Relaxed crystal structures

Rb2CuO2 (I4/mmm), relaxed in r2SCAN:
{"group": "I4/mmm", "cell": {"a": 4.128, "c": 13.247}, "sites": [["Rb", "4e", 0, 0, 0.3447], ["Cu", "2a", 0, 0, 0], ["O", "4e", 0, 0, 0.1298]]}

NaCuFe2O4 (Pc), relaxed in r2SCAN:
{"group": "Pn", "cell": {"a": 6.729, "b": 5.541, "c": 5.293, "beta": 90.37}, "sites": [["Fe", "2a", 0.126, 0.8147, 0], ["Fe", "2a", 0.8744, 0.6644, 0.4974], ["Na", "2a", 0.1281, 0.1758, 0.4891], ["Cu", "2a", 0.8807, 0.3044, 0.9859], ["O", "2a", 0.1451, 0.1474, 0.9283], ["O", "2a", 0.8429, 0.3535, 0.3682], ["O", "2a", 0.1094, 0.7835, 0.353], ["O", "2a", 0.9101, 0.6605, 0.8461]]}

KCuFe2O4 (Pc), relaxed in r2SCAN:
{"group": "Pn", "cell": {"a": 7.422, "b": 6.029, "c": 5.283, "beta": 89.49}, "sites": [["Fe", "2a", 0.126, 0.7767, 0], ["Fe", "2a", 0.8652, 0.7003, 0.5022], ["K", "2a", 0.0765, 0.1595, 0.4854], ["Cu", "2a", 0.785, 0.4277, 1.0026], ["O", "2a", 0.2139, 0.0607, 0.9494], ["O", "2a", 0.7949, 0.4264, 0.3722], ["O", "2a", 0.0952, 0.7411, 0.3513], ["O", "2a", 0.9089, 0.6813, 0.8512]]}

RbCuFe2O4 (P21), relaxed in r2SCAN:
{"group": "P2_1", "cell": {"a": 5.531, "b": 5.933, "c": 7.719, "beta": 87.9}, "sites": [["Fe", "2a", 0.079, 0.3172, 0.8737], ["Fe", "2a", 0.4277, 0.82, 0.3803], ["Rb", "2a", 0.4305, 0.8171, 0.8363], ["Cu", "2a", 0.983, 0.0739, 0.4991], ["O", "2a", -0.0051, 0.0641, 0.9949], ["O", "2a", 0.545, 0.0546, 0.5033], ["O", "2a", 0.0719, 0.8295, 0.3566], ["O", "2a", 0.4074, 0.312, 0.8276]]}
